Relaxed structures: P4/nmm LaOF(100) on P3221 SiO2(10-11)

4 cells of LaOF(100) on 3 of SiO2(10-11), with [011] along [2-1-1-3]; the film is strained by +3.6% and +2.6% in the plane and −2.5% along its normal. The learned potential PET-MAD placed the film on the substrate, for up to three pairs of terminations. DFT then relaxed up to 6 Å on each side of the interface, with the rest of the substrate held and the rest of the film rigid, and the same atoms of each slab alone.

The interface (36 F, 36 La, 144 O and 54 Si atoms), relaxed in r2SCAN+rVV10:
270
Lattice="2.437 6.8404 0 -12.185 6.8404 0 0 0 50.4" pbc="T T F"
O -8.968 6.982 7.084
O -4.094 6.982 7.084
O 0.78 6.982 7.084
O -6.568 5.485 7.231
O -1.694 5.485 7.231
O -9.005 12.325 7.231
Si -7.606 6.693 7.694
Si -2.732 6.693 7.694
Si 2.142 6.693 7.694
O -3.172 3.316 7.816
O -10.483 10.157 7.816
O -5.609 10.157 7.816
Si -6.869 4.304 8.274
Si -1.995 4.304 8.274
Si -9.306 11.144 8.274
O -11.675 7.887 8.429
O -6.801 7.887 8.429
O -1.927 7.887 8.429
Si -4.204 2.579 8.822
Si 0.67 2.579 8.822
O -5.615 3.442 8.838
O -0.741 3.442 8.838
Si -6.641 9.419 8.822
O -8.052 10.282 8.838
O -7.765 5.482 9.273
O -2.891 5.482 9.273
O -10.202 12.323 9.273
O -3.419 2.608 10.271
O -10.73 9.449 10.271
O -5.856 9.449 10.271
O -8.772 7.538 10.642
O -3.898 7.538 10.642
O 0.976 7.538 10.642
Si -8.576 5.924 10.663
Si -3.702 5.924 10.663
Si 1.172 5.924 10.663
O -5.158 5.261 10.864
O -0.284 5.261 10.864
O -7.595 12.101 10.864
Si -2.355 1.904 11.281
Si -9.666 8.745 11.281
Si -4.792 8.745 11.281
O -7.618 5.372 11.839
O -2.744 5.372 11.839
O -10.055 12.213 11.839
O -1.33 3.045 11.86
O -8.641 9.886 11.86
O -3.767 9.886 11.86
Si -6.179 4.657 11.987
Si -1.305 4.657 11.987
Si -8.616 11.497 11.987
O -10.51 8.105 12.497
O -5.636 8.105 12.497
O -0.762 8.105 12.497
O -5.636 5.041 13.455
O -0.762 5.041 13.455
O -8.073 11.881 13.455
Si -11.053 8.488 13.965
Si -6.179 8.488 13.965
Si -1.305 8.488 13.965
O -3.767 3.26 14.092
O 1.107 3.26 14.092
O -6.204 10.1 14.092
O -0.345 1.033 14.16
O -7.656 7.874 14.16
O -2.782 7.874 14.16
Si -4.701 4.455 14.637
Si 0.173 4.455 14.637
Si -7.138 11.295 14.637
O -10.093 7.877 15.113
O -5.219 7.877 15.113
O -0.345 7.877 15.113
O -8.641 5.65 15.182
O -3.767 5.65 15.182
O 1.107 5.65 15.182
Si -8.616 7.262 15.308
Si -3.742 7.262 15.308
Si 1.132 7.262 15.308
O -5.636 3.869 15.818
O -0.762 3.869 15.818
O -8.073 10.709 15.818
O -0.762 0.805 16.776
O -8.073 7.645 16.776
O -3.199 7.645 16.776
Si -6.179 4.253 17.287
Si -1.305 4.253 17.287
Si -8.616 11.093 17.287
O -6.204 5.864 17.413
O -1.33 5.864 17.413
O -8.641 12.705 17.413
O -2.782 3.638 17.481
O -10.093 10.478 17.481
O -5.219 10.478 17.481
Si -12.012 7.059 17.958
Si -7.138 7.059 17.958
Si -2.264 7.059 17.958
O -5.219 3.641 18.435
O -0.345 3.641 18.435
O -7.656 10.481 18.435
O -11.078 8.255 18.503
O -6.204 8.255 18.503
O -1.33 8.255 18.503
Si -3.742 3.026 18.63
Si -11.053 9.866 18.63
Si -6.179 9.866 18.63
O -8.073 6.474 19.14
O -3.199 6.474 19.14
O 1.675 6.474 19.14
O -3.199 3.41 20.098
O -10.51 10.25 20.098
O -5.636 10.25 20.098
O -3.541 8.615 20.475
Si -8.659 6.903 20.581
Si -3.677 7.001 20.571
Si 1.134 6.964 20.583
O -1.259 1.732 20.744
O -0.384 6.473 20.746
O -10.11 6.221 20.776
O -5.204 6.588 20.841
O -8.738 8.504 20.766
Si -4.472 9.761 21.131
Si -2.176 2.96 21.255
Si -9.661 9.692 21.357
O -6.034 4.215 21.465
O -1.209 4.181 21.642
O 2.053 6.319 21.745
O -7.644 6.379 21.714
O -2.767 6.372 21.751
Si -6.16 5.774 21.857
Si -1.267 5.772 21.902
O -8.746 10.913 21.893
Si -8.671 12.524 21.933
O -4.915 9.02 22.547
O -3.039 2.584 22.566
O -10.572 9.113 22.576
O -6.081 11.306 23.23
O -5.756 5.941 23.389
O -0.676 6.079 23.35
O -10.532 6.18 23.382
Si -3.621 3.088 23.984
Si -4.118 8.791 23.966
O -7.631 9.049 23.987
O -2.757 9.598 24.037
Si -11.026 9.486 24.102
O 1.159 4.262 24.159
O -3.562 4.683 24.229
Si -9.232 5.643 24.16
Si -6.488 10.121 24.298
O -3.775 7.289 24.405
O -0.281 2.016 24.484
Si 0.091 5.418 24.631
Si -4.642 5.88 24.555
O -8.42 6.779 24.909
O -5.193 9.455 25.02
O -2.847 2.245 25.133
O 0.976 6.667 25.196
O -9.983 8.834 25.199
Si -8.401 8.372 25.29
O -7.149 11.308 25.296
Si -1.469 1.425 25.448
O -0.905 4.79 25.675
O -5.275 5.93 25.995
O -7.693 8.763 26.659
O -1.214 1.605 27.029
La -3.987 7.086 27.557
La -1.556 4.042 27.686
F -1.562 6.688 27.749
La -11.285 7.282 27.693
La -6.681 10.813 27.679
F -8.918 6.448 27.785
O -8.735 11.864 27.783
F 0.784 2.987 28.032
O -3.642 4.901 27.962
F -4.504 9.555 28.014
O -5.359 6.633 29.39
La -5.048 4.025 29.463
O 2.038 6.679 29.485
O -7.657 9.861 29.541
La -9.91 10.975 29.506
O -2.742 2.946 29.577
F -7.675 4.846 29.631
La -7.559 7.472 29.554
La -0.207 7.512 29.583
F -10.045 8.175 29.642
F -0.319 4.899 29.664
F -2.752 8.23 29.657
La -1.777 3.818 31.544
O -4.043 4.827 31.462
F -8.858 6.534 31.517
F -1.576 6.531 31.527
La -4.242 7.262 31.493
O -6.454 8.224 31.533
O -8.849 11.705 31.524
O -1.546 1.403 31.588
F 0.85 3.102 31.55
La -11.524 7.288 31.565
F -4.061 9.92 31.567
La -6.626 10.659 31.551
O -2.857 3.073 33.512
La -5.083 4.058 33.511
F -7.698 4.805 33.513
F -0.387 4.805 33.513
O -5.294 6.493 33.512
O 2.017 6.493 33.512
La -7.52 7.478 33.511
La -0.209 7.478 33.511
F -10.135 8.225 33.513
F -2.824 8.225 33.513
O -7.731 9.913 33.512
La -9.957 10.898 33.511
O -1.58 1.403 35.489
F 0.824 3.091 35.491
La -1.794 3.839 35.489
O -4.017 4.823 35.489
F -8.924 6.512 35.491
F -1.613 6.512 35.491
La -11.542 7.26 35.489
La -4.231 7.26 35.489
O -6.454 8.243 35.489
F -4.05 9.932 35.491
La -6.668 10.68 35.489
O -8.891 11.663 35.489
O -2.857 3.073 37.467
La -5.083 4.058 37.466
F -7.698 4.805 37.468
F -0.387 4.805 37.468
O -5.294 6.493 37.467
O 2.017 6.493 37.467
La -7.52 7.478 37.466
La -0.209 7.478 37.466
F -10.135 8.225 37.468
F -2.824 8.225 37.468
O -7.731 9.913 37.467
La -9.957 10.898 37.466
O -1.567 1.406 39.445
La -1.782 3.833 39.401
O -4.004 4.826 39.445
La -11.53 7.253 39.401
La -4.219 7.253 39.401
O -6.441 8.247 39.445
La -6.656 10.673 39.401
O -8.878 11.667 39.445
F 0.845 3.1 39.457
F -8.903 6.521 39.457
F -1.592 6.521 39.457
F -4.029 9.941 39.457
O -2.803 3.107 41.447
F -7.682 4.813 41.427
F -0.371 4.813 41.427
O -5.24 6.527 41.447
O 2.071 6.527 41.447
F -10.119 8.233 41.427
F -2.808 8.233 41.427
O -7.677 9.948 41.447
La -5.035 4.099 41.537
La -7.472 7.519 41.537
La -0.161 7.519 41.537
La -9.909 10.94 41.537
O -1.387 1.533 43.343
F 0.874 3.117 43.34
La -1.72 3.883 43.277
O -3.824 4.953 43.343
F -8.874 6.537 43.34
F -1.563 6.537 43.34
La -11.468 7.304 43.277
La -4.157 7.304 43.277
O -6.261 8.374 43.343
F -4 9.958 43.34
La -6.594 10.724 43.277
O -8.698 11.794 43.343

The strained slab of P4/nmm LaOF(100) alone (36 F, 36 La and 36 O atoms), relaxed in r2SCAN+rVV10:
108
Lattice="2.437 6.8404 0 -12.185 6.8404 0 0 0 28.8" pbc="T T F"
O -1.385 1.543 6.538
O -3.822 4.963 6.537
O -6.259 8.383 6.537
O -8.696 11.803 6.538
F 0.855 3.117 6.58
F -8.894 6.539 6.579
F -1.582 6.537 6.58
F -4.02 9.959 6.58
La -1.705 3.89 6.656
La -11.453 7.31 6.656
La -4.143 7.31 6.656
La -6.579 10.73 6.656
O -2.807 3.11 8.448
La -5.028 4.11 8.354
O -5.244 6.53 8.448
O 2.067 6.531 8.448
La -7.466 7.53 8.355
La -0.154 7.53 8.354
O -7.681 9.951 8.447
La -9.902 10.95 8.355
F -7.676 4.825 8.48
F -0.364 4.824 8.48
F -10.113 8.245 8.481
F -2.801 8.245 8.48
O -1.546 1.429 10.443
F 0.859 3.118 10.444
O -3.983 4.849 10.443
F -8.889 6.538 10.444
F -1.579 6.538 10.444
O -6.42 8.269 10.442
F -4.016 9.958 10.444
O -8.857 11.69 10.442
La -1.76 3.851 10.481
La -11.508 7.272 10.481
La -4.197 7.271 10.481
La -6.634 10.692 10.481
O -2.848 3.086 12.422
La -5.073 4.071 12.422
F -7.689 4.818 12.424
F -0.378 4.818 12.424
O -5.285 6.506 12.422
O 2.026 6.506 12.422
La -7.51 7.491 12.422
La -0.199 7.491 12.422
F -10.126 8.238 12.424
F -2.815 8.238 12.424
O -7.722 9.927 12.422
La -9.947 10.912 12.422
O -1.57 1.416 14.399
F 0.833 3.105 14.402
La -1.784 3.853 14.4
O -4.007 4.836 14.399
F -8.915 6.525 14.402
F -1.604 6.525 14.402
La -11.532 7.273 14.4
La -4.221 7.273 14.4
O -6.444 8.256 14.399
F -4.041 9.945 14.402
La -6.658 10.693 14.4
O -8.881 11.677 14.399
O -2.848 3.086 16.378
La -5.073 4.071 16.377
F -7.689 4.818 16.379
F -0.378 4.818 16.379
O -5.285 6.506 16.378
O 2.026 6.506 16.378
La -7.51 7.491 16.377
La -0.199 7.491 16.377
F -10.126 8.238 16.379
F -2.815 8.238 16.379
O -7.722 9.927 16.378
La -9.947 10.912 16.377
La -1.772 3.846 18.312
La -11.52 7.266 18.312
La -4.209 7.266 18.312
La -6.646 10.686 18.312
O -1.558 1.419 18.356
F 0.854 3.113 18.368
O -3.995 4.839 18.356
F -8.894 6.534 18.368
F -1.583 6.534 18.368
O -6.432 8.26 18.356
F -4.02 9.954 18.368
O -8.869 11.68 18.356
F -7.672 4.826 20.337
F -0.361 4.826 20.337
F -10.109 8.246 20.337
F -2.798 8.246 20.337
O -2.793 3.12 20.358
La -5.026 4.112 20.448
O -5.23 6.54 20.358
O 2.081 6.54 20.358
La -7.463 7.532 20.448
La -0.152 7.532 20.448
O -7.667 9.961 20.358
La -9.9 10.953 20.448
La -1.711 3.897 22.188
La -11.459 7.317 22.188
La -4.148 7.317 22.188
La -6.585 10.737 22.188
O -1.377 1.546 22.254
F 0.884 3.13 22.251
O -3.814 4.966 22.254
F -8.864 6.55 22.251
F -1.553 6.55 22.251
O -6.251 8.387 22.254
F -3.99 9.971 22.251
O -8.688 11.807 22.254

The interface (36 F, 36 La, 144 O and 54 Si atoms), relaxed in r2SCAN+rVV10:
270
Lattice="2.437 6.8404 0 -12.185 6.8404 0 0 0 51.84" pbc="T T F"
O -0.618 2.595 6.659
O -7.929 9.435 6.659
O -3.055 9.435 6.659
Si -1.241 3.105 7.952
Si -8.552 9.945 7.952
Si -3.678 9.945 7.952
O -6.097 4.836 8.151
O -1.223 4.836 8.151
O -8.534 11.677 8.151
O -2.802 2.795 8.339
O -10.113 9.635 8.339
O -5.239 9.635 8.339
Si -6.719 5.871 9.114
Si -1.845 5.871 9.114
Si -9.156 12.712 9.114
O -11.034 7.322 9.21
O -6.16 7.322 9.21
O -1.286 7.322 9.21
O -0.416 2.668 9.347
O -7.727 9.509 9.347
O -2.853 9.509 9.347
Si -3.779 2.146 9.401
Si -11.091 8.986 9.401
Si -6.216 8.986 9.401
O -8.015 5.514 9.956
O -3.141 5.514 9.956
O 1.733 5.514 9.956
O -3.243 2.411 10.908
O -10.554 9.251 10.908
O -5.68 9.251 10.908
Si -8.625 5.906 11.43
Si -3.751 5.906 11.43
Si 1.123 5.906 11.43
O -5.261 5.304 11.525
O -0.387 5.304 11.525
O -8.641 7.499 11.534
O -3.767 7.499 11.534
O 1.107 7.499 11.534
O -7.698 12.145 11.525
Si -2.279 1.862 12.059
Si -9.59 8.702 12.059
Si -4.716 8.702 12.059
O -7.673 5.252 12.546
O -2.799 5.252 12.546
O -10.11 12.092 12.546
O -1.33 3.045 12.605
O -8.641 9.886 12.605
O -3.767 9.886 12.605
Si -6.179 4.657 12.731
Si -1.305 4.657 12.731
Si -8.616 11.497 12.731
O -10.51 8.105 13.241
O -5.636 8.105 13.241
O -0.762 8.105 13.241
O -5.636 5.041 14.2
O -0.762 5.041 14.2
O -8.073 11.881 14.2
Si -11.053 8.488 14.71
Si -6.179 8.488 14.71
Si -1.305 8.488 14.71
O -3.767 3.26 14.836
O 1.107 3.26 14.836
O -6.204 10.1 14.836
O -0.345 1.033 14.905
O -7.656 7.874 14.905
O -2.782 7.874 14.905
Si -4.701 4.455 15.381
Si 0.173 4.455 15.381
Si -7.138 11.295 15.381
O -8.641 5.65 15.926
O -3.767 5.65 15.926
O 1.107 5.65 15.926
O -10.093 7.877 15.858
O -5.219 7.877 15.858
O -0.345 7.877 15.858
Si -8.616 7.262 16.053
Si -3.742 7.262 16.053
Si 1.132 7.262 16.053
O -5.636 3.869 16.563
O -0.762 3.869 16.563
O -8.073 10.709 16.563
O -0.762 0.805 17.521
O -8.073 7.645 17.521
O -3.199 7.645 17.521
Si -6.179 4.253 18.031
Si -1.305 4.253 18.031
Si -8.616 11.093 18.031
O -2.782 3.638 18.226
O -6.204 5.864 18.158
O -1.33 5.864 18.158
O -10.093 10.478 18.226
O -5.219 10.478 18.226
O -8.641 12.705 18.158
Si -12.012 7.059 18.703
Si -7.138 7.059 18.703
Si -2.264 7.059 18.703
O -5.219 3.641 19.18
O -0.345 3.641 19.18
O -11.078 8.255 19.248
O -6.204 8.255 19.248
O -1.33 8.255 19.248
O -7.656 10.481 19.18
Si -3.742 3.026 19.375
Si -11.053 9.866 19.375
Si -6.179 9.866 19.375
O -8.073 6.474 19.884
O -3.199 6.474 19.884
O 1.675 6.474 19.884
O -3.199 3.41 20.843
O -10.51 10.25 20.843
O -5.636 10.25 20.843
O -0.491 6.146 21.29
Si 1.001 6.789 21.29
Si -3.831 6.89 21.283
O -5.289 6.267 21.38
Si -8.632 6.9 21.359
O -8.677 8.499 21.506
O -3.734 8.468 21.483
O -1.54 1.506 21.611
O -10.158 6.377 21.598
Si -4.686 9.69 22.029
Si -2.386 2.796 22.108
Si -9.566 9.726 22.064
O -1.304 3.94 22.448
O -6.133 4.046 22.443
O -8.529 10.911 22.399
Si -1.295 5.519 22.547
O -2.904 6.123 22.549
O -7.647 6.269 22.468
Si -6.183 5.64 22.606
O 1.916 6.077 22.554
Si -8.509 12.454 22.786
O -5.573 9.135 23.211
O -10.522 9.428 23.312
O -3.319 2.527 23.381
O -0.504 5.983 23.849
O -5.329 6.026 23.923
Si -3.762 6.103 24.244
Si 1.089 6.083 24.174
O -10.588 5.99 24.265
O -1.067 0.731 24.533
O -6.04 11.362 24.533
O -3.283 7.506 24.708
Si -6.097 9.748 24.66
O -3.15 4.739 24.778
O 1.654 4.759 24.815
O -7.587 9.2 24.795
Si -3.52 3.125 24.922
Si -10.796 9.967 24.852
O -0.166 2.998 25.2
O -5.028 3.001 25.399
Si -9.379 5.582 25.471
O -8.547 6.958 25.514
Si -1.01 1.752 25.846
O -5.079 9.171 25.753
O -2.514 2.419 25.939
O -9.914 9.183 25.882
Si -8.421 8.497 26.044
Si -3.566 8.626 25.966
O -7.41 11.786 26.809
O -0.48 0.927 27.03
O -3.276 7.902 27.288
O -7.833 8.733 27.455
La -6.993 10.311 29.055
F -4.643 4.637 29.244
O -4.878 9.627 29.241
La 0.038 0.615 29.315
O 0.039 2.917 29.329
La -4.424 7.237 29.3
F -2.251 1.315 29.445
La -2.12 3.906 29.445
O -2.326 6.132 29.409
F -9.097 11.842 29.546
F -6.874 7.866 29.689
La -6.146 3.653 31.023
O -10.657 7.947 31.034
O -6.007 11.577 30.997
La 1.283 3.661 31.114
F 1.355 6.376 31.237
La -1.218 7.057 31.183
O -3.42 8.071 31.184
F -8.332 9.684 31.161
F -3.475 2.975 31.262
O -0.954 4.627 31.282
La -8.432 7.055 31.28
F -5.827 6.181 31.358
O 0.258 2.844 33.124
O -4.749 9.764 33.111
La -6.919 10.735 33.123
La -2.064 3.879 33.217
O -9.552 6.313 33.19
O -2.278 6.307 33.2
La -11.778 7.307 33.173
La -4.474 7.294 33.185
F -7.135 8.022 33.156
F 0.238 8.056 33.207
F -9.519 11.472 33.157
F -4.619 4.591 33.259
F -3.431 2.908 35.148
La -6.047 3.655 35.147
La 1.264 3.655 35.147
O -0.961 4.64 35.147
F -5.868 6.328 35.148
F 1.443 6.328 35.148
La -8.484 7.075 35.147
La -1.173 7.075 35.147
O -10.709 8.06 35.147
O -3.398 8.06 35.147
F -8.305 9.748 35.148
O -5.835 11.48 35.147
O 0.198 2.89 37.124
La -2.025 3.874 37.124
F -4.642 4.622 37.126
O -9.55 6.31 37.124
O -2.239 6.31 37.124
La -11.773 7.294 37.124
La -4.462 7.294 37.124
F -7.079 8.042 37.126
F 0.232 8.042 37.126
O -4.676 9.73 37.124
La -6.899 10.714 37.124
F -9.516 11.462 37.126
F -3.431 2.908 39.103
La -6.047 3.655 39.102
La 1.264 3.655 39.102
O -0.961 4.64 39.102
F -5.868 6.328 39.103
F 1.443 6.328 39.103
La -8.484 7.075 39.102
La -1.173 7.075 39.102
O -10.709 8.06 39.102
O -3.398 8.06 39.102
F -8.305 9.748 39.103
O -5.835 11.48 39.102
La -2.037 3.881 41.036
La -11.785 7.301 41.036
La -4.474 7.301 41.036
La -6.911 10.721 41.036
O 0.186 2.887 41.08
F -4.663 4.613 41.092
O -9.562 6.307 41.08
O -2.251 6.307 41.08
F -7.1 8.033 41.092
F 0.211 8.033 41.092
O -4.688 9.727 41.08
F -9.537 11.453 41.092
F -3.448 2.9 43.062
O -1.015 4.606 43.083
F -5.885 6.321 43.062
F 1.426 6.321 43.062
O -10.763 8.026 43.083
O -3.452 8.026 43.083
F -8.322 9.741 43.062
O -5.889 11.446 43.083
La -6.094 3.614 43.172
La 1.217 3.614 43.172
La -8.531 7.034 43.172
La -1.22 7.034 43.172
La -2.098 3.83 44.912
La -11.846 7.25 44.912
La -4.535 7.25 44.912
La -6.972 10.67 44.912
O 0.005 2.76 44.979
F -4.693 4.596 44.976
O -9.743 6.18 44.979
O -2.432 6.18 44.979
F -7.13 8.016 44.976
F 0.181 8.016 44.976
O -4.869 9.6 44.979
F -9.567 11.436 44.976
